Relaxed structures from a DFT study of one V atom on free-standing monolayer InSe with one Se vacancy in the upper face

They can include metastable forms and reference structures, such as a clean host or a free molecule. Learned potentials proposed many of the starting structures, and made any amorphous part.

A slab (In32Se31V, net moment 1 μB), relaxed in r2SCAN+rVV10:
64
Lattice="16.0297 0 0 -8.0149 13.8821 0 0 0 19" pbc="T T F"
Se 0.124 0.044 6.491
Se 2.032 3.586 6.499
Se -3.888 13.857 6.457
Se 6.053 3.488 6.64
Se -0.014 6.938 6.646
Se 4.024 7.002 6.648
Se -2.001 10.394 6.639
Se 10.024 10.385 6.611
Se 8.08 0.001 6.695
Se -1.973 3.417 6.697
Se 10.051 3.454 6.709
Se 8.032 6.945 6.68
Se 12.021 6.9 6.711
Se 1.996 10.421 6.684
Se 5.995 10.476 6.667
Se 12.103 0.003 6.763
In 2.172 1.236 7.756
In -4.011 11.613 7.84
In 8.068 11.675 7.829
In 6.008 1.147 7.877
In 0.042 4.608 7.914
In 4.013 4.648 7.861
In -2 8.095 7.939
In 1.98 8.09 7.923
In 6.033 8.159 7.884
In -0.025 11.559 7.943
In 10.078 1.145 7.975
In 14.21 1.098 8.005
In 8.037 4.624 7.952
In 12.079 4.579 7.984
In 10.034 8.114 7.951
In 3.988 11.568 7.983
In 1.844 1.26 10.543
In 4.017 4.648 10.646
In -4.136 11.632 10.63
In 7.83 11.841 10.626
In 15.03 0.894 10.681
In 5.892 1.16 10.666
In -0.009 4.579 10.713
In 8.037 4.62 10.74
In 1.913 8.035 10.707
In -2.06 8.09 10.722
In 6.005 8.054 10.671
In 9.98 8.144 10.738
In -0.136 11.551 10.727
In 9.954 1.16 10.759
In 12.1 4.491 10.77
In 3.758 11.479 10.769
Se 3.819 0.06 11.89
Se 14.125 3.197 11.93
Se 2.06 3.515 11.95
Se 9.824 10.558 11.896
Se 7.9 0.002 11.97
Se 5.995 3.473 11.95
Se -0.078 6.892 12.001
Se 11.983 6.893 11.976
Se 3.994 6.965 11.955
Se 7.985 6.958 12.013
Se 1.801 10.308 12.043
Se -2.178 10.43 11.963
Se 10.024 3.453 12.055
Se 5.836 10.375 12.146
Se 3.726 13.705 12.255
V 5.958 12.823 12.543

A slab (In32Se31V, net moment 1 μB), relaxed in r2SCAN+rVV10:
64
Lattice="16.0297 0 0 -8.0149 13.8821 0 0 0 19" pbc="T T F"
Se 5.764 10.269 6.412
Se -0.074 0.128 6.455
Se -5.901 10.304 6.549
Se 11.988 0.039 6.829
Se -0.032 6.953 6.82
Se 1.937 10.419 6.825
Se 7.944 0.022 6.924
Se 5.962 3.432 6.917
Se 1.962 3.455 6.901
Se 9.975 3.464 6.868
Se 14.005 3.479 6.868
Se 3.962 6.897 6.875
Se 8.005 6.922 6.904
Se 11.991 6.937 6.945
Se -2.052 10.427 6.927
Se -4.1 13.848 6.941
In 7.887 11.513 7.278
In 5.965 8.164 8.025
In 4.022 11.553 7.976
In 1.811 1.092 8.112
In 14.072 1.115 8.103
In -0.036 4.659 8.141
In 1.958 8.104 8.108
In 9.982 8.179 8.13
In 5.913 1.125 8.21
In 9.993 1.155 8.152
In 3.958 4.599 8.182
In 7.977 4.592 8.168
In 11.994 4.588 8.15
In -1.998 8.093 8.16
In -4.135 11.508 8.153
In -0.024 11.576 8.16
In 8.308 11.806 9.945
In 6.105 8.226 10.835
In 4.164 11.657 10.777
In 1.446 0.917 10.929
In 10.046 1.172 10.942
In 12.026 4.572 10.922
In 0.009 4.679 10.926
In -1.957 8.109 10.94
In 2.029 8.146 10.892
In 0.061 11.591 10.933
In 5.866 1.124 11.006
In 14.414 1.051 10.965
In 3.967 4.61 10.961
In 7.981 4.582 10.953
In 10.008 8.176 10.962
In -4.113 11.481 10.983
Se 6.433 10.741 11.881
Se 12.181 0.042 12.094
Se 1.941 3.371 12.124
Se 12.03 6.925 12.139
Se 4.088 7.035 12.114
Se 2.176 10.489 12.114
Se 7.987 0.021 12.205
Se -1.968 3.429 12.152
Se 10.009 3.471 12.239
Se 0.057 6.988 12.229
Se 7.992 6.953 12.152
Se -1.96 10.444 12.18
Se -4.33 13.839 12.161
Se 5.962 3.452 12.257
V 8.621 12.241 12.475
Se -5.836 10.272 12.588

A slab (In32Se31V, net moment 1 μB), relaxed in r2SCAN+rVV10:
64
Lattice="16.0297 0 0 -8.0149 13.8821 0 0 0 19" pbc="T T F"
Se 0.002 0.03 6.731
Se 2.038 3.526 6.731
Se -3.909 13.825 6.677
Se 3.934 13.827 6.737
Se 14.012 3.483 6.788
Se -0.001 6.931 6.846
Se -2.003 10.381 6.847
Se 0.008 13.856 6.823
Se 6.032 3.503 6.875
Se 10.007 3.492 6.88
Se 4.046 6.977 6.923
Se 8.017 6.994 6.917
Se 11.986 6.966 6.927
Se 2.002 10.384 6.856
Se 6.062 10.484 6.993
Se 9.96 10.478 6.976
In 2.092 1.152 7.894
In 13.974 1.116 7.975
In 6.007 1.139 8.059
In 10.023 1.137 8.084
In 0.017 4.591 8.051
In 3.991 4.628 8.111
In 12.047 4.617 8.111
In -1.991 8.089 8.145
In 1.991 8.088 8.147
In -0.003 11.547 8.117
In -3.981 11.596 8.119
In 8.021 4.675 8.167
In 6.033 8.158 8.223
In 9.999 8.161 8.221
In 3.974 11.583 8.154
In 8.019 11.746 8.33
In 13.893 0.737 10.748
In 2.108 0.86 10.659
In 6.036 1.152 10.843
In 0.031 4.571 10.838
In 9.966 1.142 10.867
In 4.02 4.583 10.911
In 12.012 4.568 10.906
In 1.982 8.045 10.932
In -1.998 8.05 10.927
In -0.018 11.526 10.908
In -3.987 11.559 10.915
In 8.023 4.7 10.955
In 6.043 8.212 11.009
In 9.974 8.222 11.009
In 3.946 11.529 10.952
In 7.985 12.361 11.127
Se 14.153 3.2 12.114
Se 4.091 0.003 12.168
Se 1.933 3.278 12.167
Se 10.016 3.446 12.19
Se 6.026 3.45 12.175
Se -0.012 6.833 12.192
Se 4.008 6.907 12.19
Se 12.015 6.896 12.185
Se 1.955 10.345 12.219
Se -2.01 10.36 12.201
Se -6.102 10.62 12.159
Se 6.069 10.587 12.173
Se -0.025 13.858 12.157
Se 3.855 13.85 12.226
V 0.024 1.407 12.323
Se 8.014 6.987 12.285

A slab (In32Se31V, net moment 1 μB), relaxed in r2SCAN+rVV10:
64
Lattice="16.0297 0 0 -8.0149 13.8821 0 0 0 19" pbc="T T F"
Se -2.02 3.587 6.676
Se -5.945 10.374 6.748
Se 3.92 13.878 6.724
Se 7.968 13.87 6.731
Se -4.007 6.96 6.829
Se 5.995 10.391 6.8
Se 7.947 0.009 6.928
Se 5.95 3.442 6.923
Se 9.963 3.469 6.881
Se 3.989 6.893 6.935
Se 7.986 6.917 6.888
Se 0.01 6.953 6.854
Se -1.993 10.419 6.862
Se 1.998 10.409 6.852
Se 3.904 0.003 6.999
Se 1.962 3.383 6.979
In 13.961 1.238 7.887
In 8.062 11.552 7.984
In 10.011 1.137 8.113
In -0.052 4.63 8.121
In 12.024 4.631 8.063
In -1.999 8.101 8.124
In 5.993 8.121 8.12
In 10.016 8.11 8.092
In 4.015 11.601 8.054
In 5.932 1.141 8.23
In 3.948 4.573 8.227
In 7.955 4.605 8.174
In 1.989 8.107 8.152
In -4.017 11.528 8.161
In -0.001 11.556 8.154
In 1.831 1.069 8.331
In 14.214 1.38 10.65
In 12 4.646 10.847
In 4.027 11.618 10.842
In 8.442 11.664 10.756
In 10.04 1.181 10.914
In -0.019 4.638 10.918
In -1.973 8.097 10.915
In 2.026 8.117 10.934
In 6.051 8.111 10.915
In 10.042 8.056 10.876
In 0.043 11.568 10.938
In 5.885 1.12 11.016
In 3.907 4.517 11.015
In 7.933 4.593 10.962
In -3.953 11.529 10.959
In 1.324 0.73 11.126
Se 6.173 10.658 12.113
Se 8.034 0.01 12.195
Se 12.207 0.024 12.176
Se 1.853 3.278 12.165
Se 10.015 3.486 12.177
Se 13.965 3.527 12.165
Se -3.99 6.925 12.165
Se 0.031 6.949 12.205
Se 4.033 6.948 12.193
Se 8.022 6.945 12.199
Se -5.917 10.29 12.237
Se -1.934 10.395 12.227
Se 2.091 10.446 12.196
Se -4.2 13.839 12.178
Se 5.957 3.441 12.292
V 6.767 13.2 12.324

A slab (In32Se31V, net moment 1 μB), relaxed in r2SCAN+rVV10:
64
Lattice="16.0297 0 0 -8.0149 13.8821 0 0 0 19" pbc="T T F"
Se -2.073 4.15 6.356
V -0.415 2.386 6.619
Se -7.816 13.784 6.763
Se 1.949 3.382 7.113
Se 10.003 3.445 7.118
Se 5.994 3.464 7.122
Se 0.057 7.041 7.079
Se 8.001 6.959 7.117
Se -4.074 7.054 7.145
Se -1.965 10.442 7.09
Se 2.054 10.449 7.149
Se -3.906 13.842 7.076
Se 8.091 0.006 7.167
Se 12.136 0.032 7.243
Se 4.006 6.925 7.152
Se 6.005 10.431 7.186
Se -6.042 10.463 7.162
In 12.11 4.626 8.204
In -0.174 4.717 8.291
In 2.045 0.977 8.37
In 6.049 1.141 8.397
In 4.02 4.623 8.425
In 8.015 4.645 8.383
In -1.99 8.138 8.352
In 2.023 8.142 8.419
In 6.018 8.104 8.428
In 9.961 8.158 8.433
In -3.974 11.55 8.396
In 0.027 11.563 8.419
In 7.99 11.662 8.447
In 10.089 1.159 8.454
In 14.195 1.175 8.533
In 4.021 11.598 8.485
In 12.071 4.519 11.031
In -0.093 4.535 11.085
In -1.978 8.069 11.135
In 1.727 0.781 11.179
In 5.966 1.124 11.177
In 10.036 1.124 11.24
In 3.935 4.531 11.212
In 7.987 4.642 11.172
In 2.001 8.065 11.195
In 9.974 8.127 11.205
In 6.049 8.153 11.219
In -3.971 11.513 11.189
In 0.017 11.525 11.211
In 14.118 0.833 11.34
In 3.996 11.568 11.27
In 8.133 12.025 11.266
Se 1.869 3.244 12.284
Se 12.031 6.854 12.316
Se 14.017 3.312 12.395
Se 5.988 3.443 12.448
Se 10.037 3.497 12.389
Se -0.006 6.835 12.4
Se 4.016 6.895 12.432
Se 6.15 10.552 12.406
Se -4.071 13.844 12.431
Se 8.004 6.932 12.501
Se -1.98 10.349 12.477
Se 2.004 10.352 12.515
Se -6.024 10.459 12.454
Se -0.031 13.86 12.461
Se 3.947 13.825 12.644

A slab (In32Se31V, net moment 1 μB), relaxed in r2SCAN+rVV10:
64
Lattice="16.0297 0 0 -8.0149 13.8821 0 0 0 19" pbc="T T F"
V 5.971 12.711 6.216
Se 5.881 10.375 7.115
Se -1.986 3.471 7.244
Se -5.972 10.391 7.197
Se 3.966 13.832 7.231
Se 7.975 0.015 7.319
Se 5.967 3.45 7.295
Se 10.016 3.465 7.284
Se -3.98 6.933 7.268
Se 0.009 6.92 7.301
Se 4.003 6.917 7.314
Se 8.007 6.944 7.283
Se -2.026 10.434 7.307
Se 1.975 10.409 7.288
Se 1.957 3.412 7.385
Se 7.843 13.742 7.434
Se -4.098 13.876 7.381
In 7.979 4.609 8.547
In 12.061 4.622 8.541
In 10.053 8.117 8.524
In 5.944 1.153 8.618
In 9.906 1.212 8.629
In -0.044 4.622 8.64
In 3.975 4.594 8.62
In 6.007 8 8.622
In -1.988 8.108 8.564
In 1.987 8.09 8.579
In -4.056 11.534 8.631
In 3.944 11.514 8.621
In -0.027 11.565 8.585
In 8.031 11.275 8.728
In 1.981 1.153 8.795
In 13.896 1.28 8.791
In 7.97 4.601 11.334
In 12.054 4.645 11.326
In 10.054 8.114 11.311
In 5.889 1.141 11.412
In 10.129 1.156 11.427
In 3.935 4.568 11.412
In 0.008 4.661 11.444
In -1.96 8.129 11.354
In 2.051 8.155 11.361
In 6.069 8.218 11.419
In -4.002 11.556 11.437
In 0.059 11.595 11.364
In 4.166 11.653 11.404
In 1.284 0.735 11.502
In 8.377 11.821 11.524
In 14.453 1.334 11.609
Se 3.815 0.019 12.59
Se 8.028 0.037 12.598
Se 12.225 0.091 12.616
Se 1.944 3.333 12.587
Se 10.021 3.504 12.589
Se 8.044 6.933 12.573
Se -3.98 6.958 12.578
Se 0.06 7.021 12.646
Se 4.05 6.969 12.597
Se -1.925 10.437 12.641
Se 2.119 10.49 12.608
Se 6.2 10.553 12.621
Se 5.991 3.467 12.657
Se -2.043 3.672 12.784
Se -5.877 10.271 12.774

A slab (In32Se31V, net moment 1 μB), relaxed in r2SCAN+rVV10:
64
Lattice="16.0297 0 0 -8.0149 13.8821 0 0 0 19" pbc="T T F"
Se 0.192 0.126 6.573
Se 2.065 3.585 6.632
Se 3.873 13.853 6.624
Se -3.903 13.866 6.713
Se 6.04 3.535 6.81
Se 10.002 3.506 6.821
Se -0.035 6.891 6.828
Se 4.014 7.01 6.799
Se 8.007 7.031 6.828
Se -5.912 10.424 6.834
Se -2.003 10.371 6.795
Se 0.035 13.869 6.835
Se 11.994 6.916 6.883
Se 1.951 10.356 6.866
Se 14.003 3.273 6.971
Se 6.029 10.602 7.43
In 14.05 0.795 8.011
In 6.035 1.192 8.037
In 2.159 1.298 7.968
In 0.04 4.531 8.03
In 10.053 1.188 8.072
In 12.028 4.58 8.129
In 3.998 4.672 8.051
In 8.025 4.704 8.1
In 1.974 8.026 8.123
In -2.013 8.076 8.114
In -3.913 11.622 8.118
In -0.061 11.554 8.102
In 8.401 11.876 8.111
In 5.994 8.041 8.202
In 10.009 8.13 8.163
In 3.703 11.746 8.183
V 6.149 12.032 9.701
In 2.161 1.022 10.783
In 6.086 1.202 10.811
In 0.029 4.438 10.803
In 10.036 1.169 10.878
In 3.969 4.572 10.854
In 12.01 4.554 10.904
In 8.027 4.718 10.891
In -2.044 8.035 10.895
In 1.926 7.954 10.91
In -0.112 11.524 10.886
In -3.979 11.601 10.923
In 14.016 0.622 11.039
In 5.917 8.027 10.956
In 9.93 8.237 10.952
In 8.484 12.695 11.033
In 3.686 11.588 11.126
Se 6.006 10.519 11.779
Se 14.06 3.128 11.949
Se 2.009 3.307 12.119
Se 6.03 3.502 12.11
Se -0.084 6.745 12.127
Se 11.957 6.917 12.144
Se -6.112 10.632 12.121
Se 0.015 13.86 12.101
Se 4.193 0.038 12.169
Se 9.979 3.472 12.176
Se 3.922 6.85 12.227
Se 7.986 6.999 12.241
Se -2.052 10.335 12.204
Se 1.79 10.255 12.237
Se 3.798 13.876 12.427

A slab (In32Se31V, net moment 1 μB), relaxed in r2SCAN+rVV10:
64
Lattice="16.0297 0 0 -8.0149 13.8821 0 0 0 19" pbc="T T F"
Se -5.519 10.126 6.51
Se 0.009 0.044 6.921
Se -1.885 10.399 6.922
Se 4.027 0.041 6.964
Se -1.96 3.484 6.985
Se 1.999 3.452 7.041
Se 6.031 3.459 7.003
Se -3.896 6.809 6.953
Se 0.037 6.919 6.999
Se 3.998 6.911 7.034
Se 8.017 6.915 6.961
Se 1.921 10.379 6.988
Se 5.72 10.355 6.972
Se 8.106 0.006 7.096
Se 10.09 3.406 7.053
Se 4.21 13.773 7.264
In 8.595 11.126 7.828
In 10.13 8.002 8.126
In -3.897 11.556 8.117
In -1.966 8.096 8.237
V 6.4 12.45 8.205
In 1.986 1.115 8.327
In 6.03 1.154 8.293
In 0.021 4.637 8.329
In 4.012 4.59 8.29
In 8.05 4.595 8.265
In 12.089 4.571 8.34
In 2 8.077 8.311
In 6.019 8.074 8.28
In -0.007 11.559 8.34
In 10.116 1.133 8.407
In 14.204 1.392 8.53
In 3.719 11.414 8.511
In 7.544 11.892 10.736
In 9.939 8.201 10.911
In -4.155 11.647 10.899
In -2.055 8.17 11.022
In 1.585 1.15 11.131
In 5.922 1.174 11.084
In 3.973 4.609 11.069
In 8.022 4.612 11.055
In 12.06 4.624 11.131
In -0.052 4.694 11.129
In 5.979 8.124 11.066
In 1.962 8.154 11.108
In -0.069 11.59 11.126
In 10.134 1.162 11.188
In 14.602 1.105 11.313
In 3.931 11.554 11.29
Se 9.685 10.638 11.93
Se 3.794 0.032 12.234
Se 11.93 7.048 12.241
Se 7.996 0.042 12.345
Se 12.27 0.06 12.342
Se 6 3.49 12.348
Se 3.974 6.944 12.321
Se 8.031 6.969 12.255
Se -2.188 10.495 12.27
Se 1.958 3.498 12.356
Se 10.023 3.503 12.39
Se -0.071 7.036 12.352
Se 5.986 10.386 12.4
Se -1.988 3.542 12.478
Se 1.869 10.417 12.49

A slab (In32Se31V, net moment 1 μB), relaxed in r2SCAN+rVV10:
64
Lattice="16.0297 0 0 -8.0149 13.8821 0 0 0 19" pbc="T T F"
Se 5.958 10.33 6.722
Se 3.909 13.878 6.728
Se -2.035 3.524 6.788
Se -5.978 10.354 6.783
Se 2.004 10.414 6.846
Se 7.974 13.857 6.775
Se 7.977 0.005 6.86
Se 1.989 3.487 6.865
Se 5.984 3.456 6.871
Se 9.996 3.472 6.859
Se -4.007 6.939 6.858
Se -0.004 6.926 6.866
Se 3.992 6.91 6.86
Se 8.003 6.921 6.86
Se -2.019 10.415 6.866
Se -4.002 13.862 6.863
In 13.872 1.202 8.025
In 7.98 11.407 8.024
In 9.995 1.145 8.116
In 2.006 1.158 8.066
In 7.991 4.614 8.139
In 12.006 4.628 8.121
In -2.001 8.1 8.132
In 1.999 8.103 8.123
In 5.988 8.087 8.114
In 10.012 8.082 8.12
In -0.001 11.565 8.122
In 4.048 11.591 8.063
In 5.993 1.152 8.161
In -0.038 4.61 8.152
In 3.994 4.618 8.161
In -4.045 11.544 8.15
V 7.863 13.788 9.41
In 5.963 1.154 10.947
In 10.063 1.166 10.907
In 3.983 4.597 10.947
In 7.991 4.613 10.923
In 12.014 4.626 10.908
In -0.008 4.651 10.946
In -1.982 8.114 10.917
In 2.039 8.141 10.904
In 6.04 8.135 10.906
In 10.013 8.089 10.907
In -4.002 11.554 10.944
In 0.05 11.582 10.903
In 4.148 11.65 10.853
In 1.718 1.011 11.026
In 14.294 1.245 11.08
In 8.216 11.751 11.084
Se 2.112 10.479 12.129
Se 3.91 0.003 12.189
Se 8.026 0.017 12.171
Se 12.126 0.066 12.154
Se 1.96 3.405 12.196
Se 5.994 3.463 12.225
Se 10.012 3.474 12.187
Se -3.999 6.945 12.168
Se 4.027 6.949 12.171
Se 8.013 6.933 12.184
Se 0.039 6.983 12.19
Se -1.957 10.431 12.187
Se 6.113 10.465 12.161
Se -2.02 3.57 12.278
Se -5.938 10.343 12.278

A slab (In32Se31V, net moment 1 μB), relaxed in r2SCAN+rVV10:
64
Lattice="16.0297 0 0 -8.0149 13.8821 0 0 0 19" pbc="T T F"
Se -7.852 13.788 5.974
Se 7.999 0.009 6.404
Se 12.018 0.052 6.379
Se 13.979 3.448 6.379
Se 2.002 3.459 6.361
Se 5.989 3.481 6.422
Se 9.963 3.501 6.392
Se 0 6.947 6.357
Se 4.009 6.94 6.45
Se 12.006 6.95 6.404
Se 7.994 6.955 6.423
Se -6 10.398 6.379
Se -1.987 10.401 6.373
Se 1.999 10.408 6.357
Se 6.02 10.418 6.361
Se -3.991 13.878 6.378
V 14.244 1.031 6.991
In 1.916 1.099 7.581
In 10.023 1.179 7.635
In -0.026 4.608 7.585
In 12.004 4.612 7.634
In -1.998 8.093 7.649
In -3.994 11.561 7.642
In 0.007 11.565 7.649
In 4.011 11.6 7.585
In 8.021 11.673 7.581
In 5.989 1.155 7.677
In 3.966 4.606 7.692
In 7.977 4.648 7.7
In 1.98 8.111 7.662
In 6.008 8.144 7.692
In 10.008 8.117 7.678
In 13.833 1.269 9.659
In 1.656 0.837 10.394
In 9.957 1.226 10.426
In 0.019 4.607 10.367
In 11.93 4.646 10.425
In -1.989 8.082 10.438
In -3.978 11.551 10.428
In 0.021 11.562 10.438
In 4.034 11.561 10.367
In 8.118 12.028 10.394
In 5.938 1.157 10.461
In 3.934 4.555 10.481
In 7.946 4.666 10.492
In 1.992 8.104 10.45
In 6.037 8.196 10.481
In 9.981 8.159 10.461
Se 12.174 0.093 11.496
Se 14.021 3.292 11.495
Se 1.882 3.247 11.633
Se 6.143 10.627 11.633
Se 8 0.004 11.714
Se 0.002 6.887 11.718
Se 4.006 6.941 11.698
Se 12.011 6.95 11.714
Se -1.975 10.394 11.723
Se 2.051 10.436 11.718
Se -6.061 10.514 11.666
Se -4.122 13.873 11.665
Se 5.962 3.462 11.768
Se 9.968 3.499 11.766
Se 7.997 6.986 11.768
In 14.73 0.748 13.026

A slab (In32Se31V, net moment 1 μB), relaxed in r2SCAN+rVV10:
64
Lattice="16.0297 0 0 -8.0149 13.8821 0 0 0 19" pbc="T T F"
Se 2.021 3.55 6.717
Se 0.075 0.079 6.758
Se 3.993 6.946 6.844
Se 1.924 10.34 6.829
Se -3.922 13.836 6.772
Se 0.015 13.838 6.822
Se 3.98 13.827 6.756
Se 6.03 3.486 6.859
Se 10.017 3.485 6.851
Se -0.073 6.885 6.87
Se 11.97 6.942 6.938
Se 8.026 6.965 6.863
Se -2.079 10.375 6.894
Se 6.008 10.432 6.883
Se 13.984 3.325 7.019
Se 9.914 10.505 7.082
In 2.114 1.232 8.001
In 6.037 1.145 8.088
In 10.042 1.135 8.051
In 0.013 4.548 8.101
In 3.99 4.62 8.104
In 8.024 4.651 8.139
In 1.955 8.036 8.11
In 6 8.101 8.115
In -0.051 11.535 8.111
In 3.929 11.539 8.055
In 14.037 0.924 8.22
In 12.004 4.605 8.177
In -2.035 8.074 8.182
In 9.972 8.13 8.219
In -4.012 11.623 8.217
In 7.896 11.764 8.272
V 5.931 12.602 10.307
In 2.268 1.009 10.793
In 10.085 1.126 10.827
In 6.147 1.169 10.871
In 0.059 4.533 10.883
In 3.997 4.562 10.899
In 8.038 4.676 10.931
In 1.926 7.948 10.9
In 5.999 8.143 10.89
In 3.612 11.244 10.904
In -0.108 11.529 10.905
In 11.979 4.629 10.957
In -2.035 8.043 10.966
In 9.94 8.214 10.999
In -3.971 11.595 11.012
In 8.582 12.671 11.072
In 14.367 1.13 11.249
Se 5.946 10.565 11.938
Se 4.028 13.683 12.015
Se 2.01 3.289 12.152
Se 10.01 3.406 12.194
Se -1.975 3.472 12.248
Se 6.045 3.475 12.164
Se -0.04 6.806 12.215
Se 3.994 6.907 12.155
Se 7.964 6.985 12.24
Se 11.957 6.953 12.24
Se -6.112 10.595 12.194
Se 0.106 13.845 12.152
Se 4.244 0.037 12.255
Se 1.759 10.221 12.283
Se -2.025 10.346 12.267

A slab (In32Se31V, net moment 1 μB), relaxed in r2SCAN+rVV10:
64
Lattice="16.0297 0 0 -8.0149 13.8821 0 0 0 19" pbc="T T F"
Se -5.719 10.209 6.591
Se 5.857 10.428 6.849
Se 3.989 0.025 6.911
Se -1.972 3.473 6.946
Se 6.013 3.452 6.92
Se -3.939 6.831 6.902
Se -0.013 6.894 6.908
Se 3.981 6.901 6.916
Se 8.005 6.919 6.908
Se 1.836 10.333 6.858
Se -1.981 10.4 6.858
Se 8.073 0.024 6.989
Se 1.954 3.402 6.995
Se 10.07 3.416 6.978
Se 7.952 13.709 7.009
Se 4.196 13.804 7.194
In 10.093 8.013 8.11
In 8.397 11.062 8.051
In -3.978 11.562 8.106
In 5.998 1.15 8.219
In 3.987 4.576 8.196
In 8.026 4.592 8.191
In 1.967 8.022 8.2
In -1.994 8.095 8.176
In 5.984 8.11 8.161
In 3.709 11.35 8.223
In -0.077 11.582 8.219
In 1.946 1.057 8.299
In 10.097 1.129 8.311
In 0.01 4.636 8.291
In 12.057 4.582 8.282
In 14.232 1.398 8.484
V 6.203 12.47 8.559
In 9.962 8.198 10.899
In -4.13 11.661 10.898
In 7.7 11.891 10.933
In 5.921 1.182 11.015
In 3.986 4.632 10.978
In 8.031 4.606 10.978
In 6 8.122 10.955
In -2.041 8.184 10.963
In 1.989 8.15 10.984
In -0.05 11.627 10.998
In 1.612 1.222 11.104
In 10.139 1.173 11.092
In 12.072 4.634 11.075
In -0.047 4.717 11.094
In 4.121 11.602 11.058
In 14.701 1.065 11.267
Se 9.804 10.584 12.052
Se 3.806 0.063 12.206
Se 12.296 0.066 12.218
Se -4.067 7.048 12.204
Se 3.988 6.964 12.222
Se 8.022 6.957 12.184
Se -2.118 10.513 12.207
Se 2.002 10.495 12.21
Se 8.006 0.05 12.259
Se 6.001 3.501 12.267
Se 10.03 3.502 12.317
Se 1.992 3.564 12.315
Se -0.036 7.083 12.282
Se -1.985 3.552 12.409
Se 5.991 10.334 12.366
